Relaxed point defects in SiC (P63mc)

Each is one defect in a periodic cell, named by the atoms that it adds and removes. Nearby atoms may have rearranged, and its site needn't be the most stable one. Unless it was free, the lattice is the bulk crystal's, which may come from another functional.

Mo in place of one Si atom (C54MoSi53, charge +1, atomic moments summing to 0.9 μB), loosely relaxed in r2SCAN:
108
Lattice="9.2355 0 0 4.6178 7.9982 0 0 0 15.1064" pbc="T T T"
Si 1.573 2.669 0.041
Si 4.623 2.656 0.004
Si 7.677 2.672 0.034
Si 3.088 5.323 0.006
Si 6.162 5.325 0.004
Si 9.244 5.324 0.004
Si 4.627 7.962 0.042
Si 7.707 7.987 0.004
Si 10.781 7.987 0.004
C 3.092 1.765 0.64
C 6.155 1.767 0.633
C 9.239 1.775 0.602
C 4.623 4.437 0.626
C 7.701 4.445 0.633
C 10.781 4.445 0.637
C 6.171 7.099 0.641
C 9.242 7.102 0.629
C 12.313 7.099 0.638
Si 3.083 1.775 2.528
Si 6.155 1.776 2.526
Si 9.235 1.779 2.521
Si 4.619 4.443 2.52
Si 7.696 4.445 2.526
Si 10.778 4.446 2.527
Si 6.161 7.107 2.528
Si 9.237 7.109 2.521
Si 12.313 7.107 2.527
C 1.536 0.893 3.138
C 4.617 0.89 3.145
C 7.695 0.892 3.138
C 3.079 3.558 3.142
C 6.155 3.557 3.141
C 9.234 3.558 3.138
C 4.617 6.223 3.143
C 7.697 6.224 3.144
C 10.773 6.224 3.144
Si 1.532 0.898 5.028
Si 4.613 0.897 5.03
Si 7.692 0.897 5.029
Si 3.074 3.563 5.031
Si 6.152 3.563 5.03
Si 9.231 3.563 5.029
Si 4.613 6.227 5.031
Si 7.691 6.228 5.03
Si 10.771 6.228 5.029
C 3.068 0.013 5.649
C 6.15 0.011 5.648
C 9.228 5.345 5.648
C 9.228 0.011 5.652
C 4.61 2.678 5.653
C 7.689 2.678 5.65
C 10.767 2.679 5.651
C 6.149 5.344 5.654
C 12.306 5.344 5.655
Si 3.073 0.008 7.536
Si 6.147 0.006 7.534
Si 9.228 0.005 7.539
Si 4.612 2.674 7.541
Si 7.688 2.677 7.538
Si 10.77 2.678 7.539
Si 6.151 5.34 7.542
Si 9.23 5.347 7.534
Si 12.31 5.34 7.543
C 1.533 0.895 8.17
C 4.612 0.891 8.171
C 7.687 0.891 8.164
C 3.075 3.559 8.179
C 6.153 3.56 8.178
C 9.231 3.57 8.161
C 4.615 6.226 8.18
C 7.692 6.229 8.173
C 10.772 6.227 8.175
Si 1.553 0.88 10.046
Si 4.614 0.883 10.048
Si 7.67 0.874 10.037
Si 9.235 3.592 10.034
Si 3.081 3.555 10.059
Si 6.154 3.556 10.058
Si 4.618 6.219 10.06
Si 7.697 6.228 10.051
Si 10.774 6.223 10.055
C 9.219 1.796 10.62
C 3.08 1.771 10.688
C 6.15 1.77 10.686
C 4.62 4.44 10.695
C 10.779 4.443 10.694
C 7.695 4.45 10.688
C 6.158 7.11 10.692
C 9.239 7.105 10.693
C 12.317 7.107 10.695
Si 3.123 1.746 12.567
Si 6.117 1.749 12.563
Mo 9.226 1.794 12.637
Si 4.625 4.435 12.578
Si 7.689 4.481 12.566
Si 10.794 4.464 12.573
Si 6.189 7.081 12.572
Si 9.247 7.094 12.578
Si 12.306 7.081 12.574
C 4.623 2.658 13.213
C 7.58 2.715 13.233
C 3.093 5.319 13.215
C 6.159 5.323 13.214
C 9.246 5.31 13.211
C 7.716 7.976 13.211
C 10.787 7.982 13.21
C 1.664 2.679 13.259
C 4.653 7.888 13.267

Mo in place of one Si atom (C114MoSi113, charge +2), relaxed in r2SCAN:
228
Lattice="10.7748 7.9982 0 -1.5393 13.3303 0 3.0785 0 15.1064" pbc="T T T"
C -0.003 1.843 0.648
C 4.617 4.448 0.627
C 1.539 4.454 0.629
C -0.001 7.112 0.627
C 3.076 7.109 0.628
C 6.147 7.109 0.628
C 9.177 7.081 0.648
C 1.545 9.771 0.628
C 4.615 9.777 0.626
C 7.689 9.78 0.626
C 0.058 12.41 0.649
C 3.084 12.442 0.629
C 6.157 12.444 0.628
C 9.233 12.452 0.629
C 1.541 15.114 0.626
C 4.616 15.109 0.628
C 7.694 15.11 0.628
C 6.15 17.77 0.629
C 9.235 17.771 0.626
Si 4.617 4.446 2.518
Si 1.542 4.452 2.521
Si -0.001 7.111 2.518
Si 3.078 7.11 2.518
Si 6.148 7.113 2.52
Si 1.542 9.77 2.521
Si 4.616 9.777 2.517
Si 7.686 9.783 2.522
Si 3.086 12.445 2.52
Si 6.156 12.445 2.518
Si 9.228 12.451 2.521
Si 1.546 15.115 2.521
Si 4.619 15.109 2.518
Si 7.694 15.109 2.519
Si 6.153 17.768 2.521
Si 9.234 17.767 2.521
Si 9.226 7.107 2.578
Si 10.772 9.787 2.578
Si 0.007 12.439 2.578
C 1.54 0.893 3.148
C 3.075 3.556 3.143
C 1.538 6.224 3.144
C 4.616 6.221 3.144
C 7.687 6.218 3.148
C 0 8.891 3.142
C 3.079 8.888 3.143
C 6.156 8.887 3.143
C 9.231 8.89 3.149
C 1.547 11.551 3.147
C 4.619 11.553 3.142
C 7.696 11.554 3.143
C 10.773 11.564 3.148
C 3.076 14.22 3.141
C 6.156 14.221 3.143
C 9.235 14.224 3.144
C 4.615 16.886 3.143
C 7.695 16.888 3.143
C 9.235 19.55 3.148
Si 1.54 0.893 5.049
Si 3.079 3.559 5.035
Si 1.538 6.224 5.035
Si 4.616 6.223 5.035
Si 7.691 6.221 5.046
Si 0.001 8.887 5.035
Si 3.079 8.887 5.034
Si 6.153 8.89 5.036
Si 1.543 11.554 5.044
Si 4.618 11.557 5.033
Si 7.692 11.559 5.036
Si 10.772 11.561 5.045
Si 3.08 14.222 5.034
Si 6.156 14.223 5.033
Si 9.233 14.224 5.035
Si 4.617 16.886 5.034
Si 7.695 16.886 5.035
Si 9.234 19.551 5.049
Si 9.23 8.892 5.05
C 1.537 2.67 5.658
C 4.616 2.668 5.656
C 3.077 5.334 5.657
C 6.154 5.333 5.659
C 1.539 8.001 5.657
C 4.616 7.999 5.658
C 7.693 8 5.659
C 10.773 8.002 5.659
C 0.001 10.667 5.657
C 3.08 10.665 5.657
C 6.155 10.667 5.656
C 9.233 10.669 5.658
C 1.539 13.333 5.658
C 4.617 13.333 5.656
C 7.695 13.335 5.657
C 10.773 13.336 5.658
C 6.156 16 5.657
C 9.235 16.001 5.656
C 7.695 18.665 5.658
Si 4.62 2.67 7.549
Si 6.158 10.665 7.549
Si 4.62 13.333 7.549
Si 1.538 2.671 7.552
Si 3.079 5.336 7.55
Si 6.157 5.334 7.552
Si 1.539 7.997 7.55
Si 4.617 7.998 7.551
Si 7.693 8.001 7.554
Si 10.772 8.001 7.555
Si 3.08 10.662 7.551
Si 9.232 10.669 7.553
Si 1.54 13.332 7.552
Si 7.696 13.334 7.55
Si 10.773 13.334 7.552
Si 6.159 15.999 7.55
Si 9.236 15.998 7.55
Si 7.694 18.663 7.552
Si 10.774 18.661 7.552
C 3.079 3.556 8.18
C 6.158 3.557 8.181
C 1.539 6.221 8.181
C 4.617 6.222 8.182
C 7.696 6.223 8.181
C 3.077 8.887 8.181
C 6.155 8.889 8.181
C 9.234 8.89 8.181
C 12.314 8.889 8.181
C 1.539 11.555 8.18
C 4.617 11.555 8.179
C 7.694 11.557 8.181
C 10.773 11.555 8.18
C 3.078 14.221 8.18
C 6.156 14.222 8.181
C 9.235 14.222 8.181
C 7.697 16.888 8.181
C 10.775 16.887 8.181
C 9.236 19.554 8.18
Si 3.078 3.569 10.061
Si 6.161 3.56 10.064
Si 1.537 6.223 10.065
Si 4.618 6.225 10.066
Si 7.693 6.222 10.065
Si 3.079 8.884 10.065
Si 6.157 8.887 10.065
Si 9.229 8.89 10.065
Si 12.307 8.893 10.062
Si 1.538 11.547 10.061
Si 4.627 11.549 10.06
Si 7.697 11.556 10.065
Si 10.771 11.558 10.064
Si 3.085 14.225 10.061
Si 6.161 14.222 10.064
Si 9.235 14.22 10.066
Si 7.696 16.885 10.065
Si 10.773 16.882 10.064
Si 9.224 19.547 10.061
C 3.078 1.78 10.688
C 4.619 4.445 10.693
C 7.698 4.446 10.694
C 3.077 7.109 10.694
C 6.157 7.112 10.693
C 9.234 7.113 10.693
C 1.538 9.776 10.692
C 4.616 9.777 10.692
C 7.694 9.779 10.694
C 10.772 9.778 10.693
C 3.078 12.443 10.688
C 6.156 12.444 10.693
C 9.234 12.444 10.695
C 12.312 12.443 10.693
C 4.618 15.111 10.692
C 7.696 15.109 10.695
C 10.774 15.108 10.695
C 9.236 17.775 10.694
C 10.773 20.441 10.688
Si 3.078 1.842 12.554
Si 7.695 4.444 12.577
Si 4.62 4.46 12.574
Si 3.079 7.112 12.577
Si 6.156 7.11 12.577
Si 9.22 7.105 12.574
Si 1.539 9.765 12.57
Si 4.628 9.767 12.573
Si 7.695 9.776 12.577
Si 10.764 9.782 12.571
Si 3.132 12.412 12.554
Si 6.171 12.439 12.574
Si 9.235 12.444 12.578
Si 12.31 12.458 12.574
Si 4.627 15.116 12.57
Si 7.696 15.107 12.578
Si 10.774 15.108 12.578
Si 9.224 17.763 12.575
Si 10.72 20.409 12.555
C 4.621 2.673 13.204
C 3.078 5.334 13.205
C 6.158 5.334 13.206
C 9.235 5.333 13.206
C 4.618 7.998 13.206
C 7.693 8 13.206
C 10.767 8 13.203
C 3.08 10.66 13.202
C 6.156 10.666 13.205
C 9.233 10.666 13.207
C 12.309 10.67 13.203
C 1.539 13.331 13.16
C 4.623 13.334 13.203
C 7.698 13.332 13.208
C 10.772 13.332 13.209
C 6.158 15.998 13.207
C 9.234 15.994 13.208
C 12.313 15.996 13.208
C 10.772 18.657 13.204
Si 4.659 2.705 15.085
Si 3.077 5.341 15.096
Si 6.162 5.34 15.097
Si 9.229 5.331 15.096
Si 4.619 7.989 15.097
Si 7.686 8.003 15.097
Si 10.719 8.021 15.084
Si 3.087 10.609 15.084
Si 6.16 10.664 15.096
Si 9.222 10.674 15.098
Si 12.268 10.702 15.085
Mo 1.541 13.329 15.098
Si 7.704 13.336 15.099
Si 10.768 13.339 15.1
Si 4.671 13.355 15.084
Si 6.167 16.006 15.098
Si 9.232 15.988 15.099
Si 12.312 15.986 15.098
Si 10.764 18.608 15.086

Pd in place of one Si atom (C54PdSi53, charge -2), relaxed in r2SCAN:
108
Lattice="9.2355 0 0 4.6178 7.9982 0 0 0 15.1064" pbc="T T T"
Si 3.062 0.004 0.014
Si 4.6 2.657 0.008
Si 6.154 5.345 0.008
Si 9.233 5.328 0
Si 10.772 7.993 0
C 9.175 1.806 0.372
C 3.048 1.786 0.637
C 6.141 1.778 0.611
C 4.614 4.443 0.623
C 7.686 4.454 0.611
C 10.775 4.455 0.614
C 6.135 7.125 0.638
C 9.225 7.112 0.626
C 12.303 7.097 0.613
Si 3.057 1.786 2.541
Si 6.184 1.751 2.503
Pd 9.249 1.762 2.494
Si 4.638 4.431 2.519
Si 7.743 4.442 2.509
Si 10.779 4.457 2.514
Si 6.143 7.122 2.543
Si 9.245 7.098 2.522
Si 12.312 7.09 2.51
C 4.617 0.888 3.146
C 6.186 3.543 3.127
C 3.094 3.569 3.142
C 4.617 6.202 3.145
C 7.695 6.225 3.144
C 10.784 6.22 3.134
C 7.581 0.734 3.183
C 9.302 3.747 3.186
C 1.661 0.812 3.285
Si 4.622 0.886 5.035
Si 7.713 0.872 5.007
Si 6.177 3.55 5.014
Si 3.082 3.56 5.023
Si 9.263 3.564 5.001
Si 4.621 6.223 5.023
Si 7.706 6.229 5.03
Si 10.772 6.228 5.014
Si 1.554 0.888 5.071
C 7.712 2.667 5.644
C 6.152 0.005 5.679
C 1.551 2.678 5.677
C 4.625 2.676 5.655
C 6.161 5.335 5.656
C 9.236 5.349 5.682
C 12.313 5.341 5.659
C 4.623 7.993 5.677
C 7.717 7.997 5.703
Si 6.153 0.004 7.549
Si 9.234 0.001 7.55
Si 4.62 2.67 7.543
Si 7.702 2.668 7.529
Si 10.777 2.675 7.548
Si 6.16 5.336 7.543
Si 9.234 5.343 7.549
Si 12.311 5.339 7.545
Si 3.089 0 7.563
C 1.541 0.891 8.19
C 4.621 0.894 8.195
C 7.698 0.891 8.185
C 3.083 3.558 8.186
C 6.162 3.555 8.177
C 9.236 3.557 8.184
C 4.62 6.219 8.186
C 7.695 6.221 8.194
C 10.777 6.223 8.191
Si 1.535 0.89 10.072
Si 4.616 0.889 10.07
Si 7.695 0.89 10.069
Si 3.078 3.555 10.069
Si 6.158 3.554 10.064
Si 9.232 3.554 10.067
Si 4.617 6.22 10.069
Si 7.694 6.221 10.069
Si 10.773 6.221 10.068
C 3.08 1.773 10.694
C 6.151 1.772 10.687
C 9.233 1.776 10.7
C 4.621 4.439 10.697
C 7.696 4.447 10.688
C 10.775 4.443 10.691
C 6.16 7.106 10.693
C 9.234 7.107 10.697
C 12.312 7.105 10.691
Si 3.073 1.776 12.584
Si 6.145 1.778 12.575
Si 9.223 1.776 12.61
Si 4.617 4.438 12.589
Si 7.685 4.444 12.576
Si 10.776 4.436 12.581
Si 6.149 7.105 12.584
Si 9.232 7.106 12.59
Si 12.317 7.102 12.581
C 1.551 2.666 13.183
C 4.611 2.657 13.21
C 7.66 2.678 13.163
C 3.08 5.322 13.199
C 6.155 5.33 13.21
C 9.234 5.323 13.202
C 4.617 7.97 13.183
C 7.693 7.992 13.212
C 10.776 7.991 13.202
Si 9.208 0.023 15.104
Si 7.676 2.675 15.066
Si 10.733 2.672 15.1
Si 12.307 5.33 15.099

Pd in place of one Si atom (C54PdSi53, atomic moments summing to 1.3 μB), relaxed in r2SCAN:
108
Lattice="9.2355 0 0 4.6178 7.9982 0 0 0 15.1064" pbc="T T T"
C 9.22 1.781 0.423
C 3.069 1.78 0.626
C 6.155 1.778 0.619
C 4.617 4.441 0.624
C 7.694 4.443 0.62
C 10.776 4.445 0.622
C 6.15 7.111 0.626
C 9.233 7.109 0.626
C 12.312 7.103 0.622
Si 3.087 1.802 2.508
Si 6.154 1.788 2.5
Pd 9.243 1.764 2.504
Si 4.623 4.441 2.513
Si 7.697 4.452 2.506
Si 10.783 4.465 2.512
Si 6.15 7.086 2.511
Si 9.241 7.102 2.513
Si 12.305 7.083 2.509
C 3.08 3.566 3.142
C 6.163 3.557 3.138
C 4.614 6.216 3.144
C 7.699 6.227 3.148
C 10.773 6.225 3.144
C 1.655 0.813 3.231
C 7.582 0.785 3.202
C 4.617 0.883 3.151
C 9.26 3.72 3.201
Si 4.617 0.893 5.046
Si 3.077 3.562 5.033
Si 6.16 3.558 5.03
Si 9.24 3.571 5.05
Si 4.616 6.224 5.033
Si 7.697 6.227 5.04
Si 10.771 6.228 5.031
Si 1.544 0.891 5.079
Si 7.692 0.886 5.059
C 3.085 0.004 5.683
C 6.143 0.004 5.677
C 9.232 0.004 5.668
C 4.615 2.677 5.656
C 7.696 2.675 5.658
C 10.774 2.679 5.667
C 6.154 5.34 5.656
C 12.309 5.342 5.657
C 9.232 5.354 5.678
Si 3.081 0.003 7.565
Si 6.151 0.004 7.562
Si 9.231 0.003 7.558
Si 4.616 2.672 7.551
Si 7.694 2.672 7.551
Si 10.774 2.675 7.557
Si 6.155 5.338 7.551
Si 9.233 5.343 7.561
Si 12.31 5.339 7.551
C 1.538 0.892 8.184
C 4.617 0.894 8.188
C 7.695 0.892 8.184
C 3.079 3.559 8.182
C 6.156 3.558 8.18
C 9.234 3.558 8.183
C 4.617 6.222 8.183
C 7.693 6.223 8.189
C 10.775 6.223 8.189
Si 1.539 0.888 10.07
Si 4.618 0.889 10.069
Si 7.695 0.888 10.069
Si 3.079 3.555 10.068
Si 6.157 3.554 10.067
Si 9.235 3.555 10.068
Si 4.617 6.219 10.068
Si 7.696 6.22 10.07
Si 10.774 6.22 10.069
C 3.082 1.773 10.692
C 6.156 1.773 10.691
C 9.236 1.774 10.691
C 4.62 4.44 10.695
C 7.697 4.442 10.69
C 10.777 4.441 10.69
C 6.16 7.105 10.691
C 9.237 7.107 10.697
C 12.314 7.105 10.691
Si 3.083 1.771 12.576
Si 6.154 1.771 12.574
Si 9.236 1.771 12.58
Si 4.62 4.437 12.581
Si 7.696 4.442 12.573
Si 10.778 4.441 12.574
Si 6.16 7.1 12.575
Si 9.237 7.104 12.584
Si 12.315 7.1 12.574
C 1.552 2.663 13.181
C 4.621 2.656 13.207
C 7.688 2.664 13.177
C 3.083 5.321 13.204
C 6.162 5.323 13.207
C 9.24 5.322 13.205
C 4.622 7.975 13.181
C 7.699 7.989 13.209
C 10.78 7.989 13.206
Si 4.615 2.661 15.097
Si 7.68 2.674 15.065
Si 10.78 2.677 15.073
Si 3.078 5.327 15.094
Si 6.158 5.329 15.098
Si 9.237 5.328 15.098
Si 4.61 7.98 15.075
Si 7.693 7.995 15.102
Si 10.777 7.992 15.098

Pd in place of one Si atom (C54PdSi53, charge +2), relaxed in r2SCAN:
108
Lattice="9.2355 0 0 4.6178 7.9982 0 0 0 15.1064" pbc="T T T"
C 9.245 1.775 0.498
C 3.092 1.78 0.615
C 6.161 1.78 0.616
C 4.624 4.445 0.621
C 7.702 4.446 0.62
C 10.781 4.447 0.624
C 6.169 7.104 0.619
C 9.243 7.11 0.624
C 12.317 7.107 0.623
Si 3.126 1.823 2.48
Si 6.132 1.826 2.483
Pd 9.26 1.763 2.514
Si 4.617 4.455 2.504
Si 7.657 4.455 2.49
Si 10.808 4.47 2.499
Si 6.158 7.061 2.486
Si 9.247 7.106 2.5
Si 12.312 7.076 2.497
C 3.082 3.569 3.142
C 6.148 3.572 3.144
C 4.618 6.231 3.142
C 10.773 6.229 3.148
C 1.672 0.827 3.192
C 7.585 0.844 3.191
C 4.627 0.882 3.152
C 9.231 3.674 3.191
C 7.713 6.226 3.15
Si 4.621 0.903 5.049
Si 3.084 3.568 5.039
Si 6.153 3.568 5.041
Si 4.62 6.228 5.04
Si 7.694 6.226 5.044
Si 10.781 6.227 5.036
Si 1.546 0.897 5.095
Si 7.698 0.905 5.092
Si 9.233 3.556 5.092
C 3.088 0.005 5.664
C 6.15 0.005 5.659
C 9.235 0.012 5.661
C 4.616 2.68 5.655
C 7.688 2.683 5.668
C 10.778 2.68 5.662
C 6.156 5.346 5.656
C 12.314 5.346 5.654
C 9.237 5.353 5.656
Si 0.003 0.005 7.567
Si 3.084 0.007 7.568
Si 6.16 0.007 7.567
Si 1.546 2.676 7.566
Si 4.62 2.676 7.556
Si 7.694 2.678 7.57
Si 3.083 5.341 7.554
Si 6.158 5.34 7.557
Si 9.239 5.34 7.567
C 1.545 0.894 8.18
C 4.623 0.896 8.179
C 7.701 0.895 8.181
C 3.084 3.562 8.178
C 6.158 3.562 8.181
C 9.241 3.559 8.18
C 4.622 6.225 8.179
C 7.701 6.224 8.179
C 10.781 6.225 8.179
Si 1.548 0.89 10.069
Si 4.626 0.89 10.068
Si 7.703 0.89 10.07
Si 3.087 3.558 10.067
Si 6.162 3.558 10.069
Si 9.242 3.557 10.069
Si 4.625 6.222 10.068
Si 7.705 6.222 10.069
Si 10.78 6.223 10.069
C 3.088 1.777 10.69
C 6.167 1.777 10.69
C 9.245 1.776 10.689
C 4.626 4.443 10.69
C 7.706 4.441 10.691
C 10.784 4.441 10.69
C 6.166 7.108 10.69
C 9.245 7.108 10.692
C 12.323 7.108 10.69
Si 3.095 1.769 12.569
Si 6.163 1.769 12.569
Si 9.246 1.774 12.566
Si 4.629 4.44 12.568
Si 7.709 4.447 12.569
Si 10.784 4.449 12.57
Si 6.176 7.102 12.57
Si 9.246 7.107 12.574
Si 12.317 7.102 12.57
C 1.552 2.661 13.191
C 4.631 2.66 13.198
C 7.71 2.659 13.192
C 3.092 5.325 13.202
C 6.17 5.324 13.201
C 9.248 5.326 13.205
C 4.63 7.991 13.192
C 7.71 7.991 13.205
C 10.788 7.991 13.204
Si 1.591 2.691 15.071
Si 4.628 2.671 15.074
Si 7.666 2.687 15.07
Si 3.089 5.328 15.081
Si 6.163 5.326 15.078
Si 9.245 5.334 15.085
Si 4.626 7.941 15.074
Si 7.71 7.994 15.085
Si 10.78 7.994 15.084

Pd in place of one Si atom (C54PdSi53, charge -4), loosely relaxed in r2SCAN:
108
Lattice="9.2355 0 0 4.6178 7.9982 0 0 0 15.1064" pbc="T T T"
Si 9.237 0.009 0.01
Si 4.621 2.648 0.01
Si 7.715 2.65 0.006
Si 10.76 2.652 0.011
Si 6.17 5.329 0.009
Si 9.241 5.316 0.011
Si 12.308 5.329 0.005
Si 7.695 7.992 0.012
Si 10.786 7.991 0.012
C 9.234 1.773 0.317
C 3.082 1.775 0.623
C 6.155 1.773 0.617
C 4.62 4.439 0.62
C 7.696 4.442 0.617
C 10.781 4.444 0.616
C 6.158 7.102 0.623
C 9.238 7.103 0.626
C 12.316 7.099 0.619
Si 3.049 1.766 2.532
Si 6.195 1.76 2.526
Pd 9.236 1.784 2.453
Si 4.619 4.444 2.525
Si 7.734 4.424 2.527
Si 10.744 4.428 2.527
Si 6.151 7.143 2.532
Si 9.241 7.104 2.532
Si 12.315 7.143 2.529
C 4.621 0.908 3.132
C 3.08 3.563 3.135
C 6.155 3.56 3.133
C 4.614 6.22 3.137
C 7.684 6.216 3.129
C 10.785 6.218 3.13
C 1.703 0.792 3.231
C 7.533 0.776 3.221
C 9.248 3.763 3.217
Si 1.532 0.901 5.002
Si 4.611 0.893 5.015
Si 7.689 0.897 4.995
Si 3.065 3.564 5.012
Si 6.159 3.564 5.012
Si 9.232 3.573 4.995
Si 4.611 6.243 5.011
Si 7.697 6.24 5.012
Si 10.761 6.24 5.009
C 3.081 0.013 5.69
C 6.136 0.015 5.692
C 9.226 0.015 5.668
C 4.609 2.684 5.656
C 7.686 2.684 5.664
C 10.767 2.685 5.666
C 6.148 5.351 5.656
C 9.224 5.363 5.693
C 12.304 5.35 5.655
Si 3.08 0.006 7.549
Si 6.143 0.009 7.548
Si 9.23 0.01 7.538
Si 4.612 2.672 7.54
Si 7.691 2.675 7.535
Si 10.768 2.675 7.537
Si 6.154 5.344 7.541
Si 12.306 5.343 7.54
Si 9.227 5.351 7.548
C 1.535 0.895 8.19
C 4.613 0.898 8.2
C 7.692 0.894 8.191
C 3.076 3.561 8.185
C 6.153 3.56 8.186
C 9.232 3.56 8.189
C 4.614 6.225 8.186
C 7.69 6.226 8.198
C 10.773 6.225 8.194
Si 1.535 0.889 10.071
Si 4.616 0.886 10.07
Si 7.701 0.888 10.074
Si 9.237 3.547 10.072
Si 3.076 3.552 10.068
Si 6.159 3.552 10.069
Si 4.617 6.22 10.07
Si 7.696 6.219 10.069
Si 10.775 6.218 10.068
C 3.084 1.767 10.692
C 6.155 1.766 10.692
C 9.237 1.77 10.715
C 4.62 4.435 10.699
C 7.7 4.442 10.693
C 10.776 4.441 10.693
C 6.164 7.101 10.693
C 9.238 7.102 10.7
C 12.311 7.101 10.694
Si 3.085 1.774 12.583
Si 6.161 1.774 12.583
Si 9.241 1.765 12.639
Si 4.624 4.431 12.591
Si 7.694 4.427 12.584
Si 10.787 4.427 12.583
Si 6.155 7.092 12.583
Si 9.242 7.098 12.593
Si 12.328 7.094 12.583
C 1.579 2.667 13.181
C 4.625 2.652 13.207
C 7.675 2.666 13.182
C 3.087 5.315 13.204
C 6.165 5.315 13.207
C 9.243 5.313 13.204
C 4.627 7.944 13.179
C 7.702 7.984 13.206
C 10.785 7.984 13.205

Pd in place of one Si atom (C54PdSi53, charge -3, atomic moments summing to 0.7 μB), relaxed in r2SCAN:
108
Lattice="9.2355 0 0 4.6178 7.9982 0 0 0 15.1064" pbc="T T T"
Si 9.232 0.012 0.007
Si 4.62 2.65 0.012
Si 3.075 5.327 0.004
Si 6.169 5.33 0.009
Si 9.242 5.317 0.008
Si 7.693 7.993 0.013
Si 10.786 7.99 0.009
C 9.225 1.781 0.328
C 3.075 1.777 0.625
C 6.159 1.774 0.618
C 4.621 4.438 0.623
C 7.697 4.442 0.617
C 10.782 4.444 0.616
C 6.155 7.104 0.625
C 9.237 7.104 0.626
C 12.316 7.097 0.618
Si 3.054 1.77 2.53
Si 6.187 1.755 2.523
Pd 9.24 1.765 2.471
Si 4.626 4.436 2.524
Si 7.738 4.434 2.525
Si 10.752 4.437 2.524
Si 6.149 7.129 2.532
Si 9.243 7.098 2.529
Si 12.318 7.126 2.524
C 4.617 0.896 3.139
C 3.083 3.562 3.137
C 6.167 3.553 3.133
C 4.617 6.21 3.141
C 7.687 6.219 3.136
C 10.786 6.217 3.131
C 1.688 0.791 3.241
C 7.549 0.764 3.217
C 9.261 3.756 3.21
Si 1.537 0.893 5.023
Si 4.616 0.886 5.025
Si 7.698 0.887 5.005
Si 3.071 3.559 5.015
Si 6.166 3.556 5.014
Si 9.241 3.567 4.995
Si 4.615 6.231 5.015
Si 7.702 6.233 5.019
Si 10.765 6.233 5.01
C 3.086 0.005 5.694
C 6.143 0.008 5.689
C 9.232 0.003 5.671
C 4.615 2.677 5.656
C 7.695 2.676 5.661
C 10.774 2.679 5.668
C 6.154 5.342 5.656
C 12.308 5.343 5.655
C 9.23 5.355 5.69
Si 6.149 0.003 7.548
Si 9.233 0.005 7.54
Si 4.616 2.669 7.54
Si 7.698 2.67 7.533
Si 10.772 2.672 7.537
Si 6.157 5.338 7.54
Si 9.233 5.345 7.546
Si 12.309 5.339 7.538
Si 3.084 0.002 7.551
C 1.539 0.891 8.189
C 4.618 0.893 8.197
C 7.697 0.891 8.189
C 3.08 3.557 8.184
C 6.157 3.556 8.182
C 9.236 3.557 8.188
C 4.617 6.22 8.185
C 7.694 6.222 8.195
C 10.776 6.222 8.193
Si 1.538 0.887 10.071
Si 4.62 0.886 10.069
Si 7.701 0.887 10.071
Si 9.237 3.548 10.07
Si 3.08 3.551 10.067
Si 6.161 3.551 10.066
Si 4.621 6.219 10.068
Si 7.698 6.217 10.068
Si 10.777 6.218 10.067
C 3.086 1.768 10.691
C 6.157 1.768 10.69
C 9.24 1.771 10.71
C 4.623 4.437 10.698
C 7.701 4.442 10.69
C 10.779 4.441 10.691
C 6.166 7.102 10.692
C 9.239 7.103 10.698
C 12.314 7.101 10.692
Si 3.086 1.773 12.583
Si 6.159 1.773 12.581
Si 9.241 1.765 12.634
Si 4.624 4.432 12.593
Si 7.695 4.432 12.582
Si 10.787 4.429 12.583
Si 6.156 7.094 12.584
Si 9.242 7.099 12.593
Si 12.328 7.095 12.584
C 1.576 2.666 13.177
C 4.625 2.652 13.209
C 7.674 2.668 13.172
C 3.088 5.316 13.203
C 6.165 5.318 13.208
C 9.244 5.315 13.203
C 4.627 7.948 13.179
C 7.703 7.985 13.208
C 10.786 7.985 13.205
Si 7.71 2.657 15.091
Si 10.757 2.658 15.105
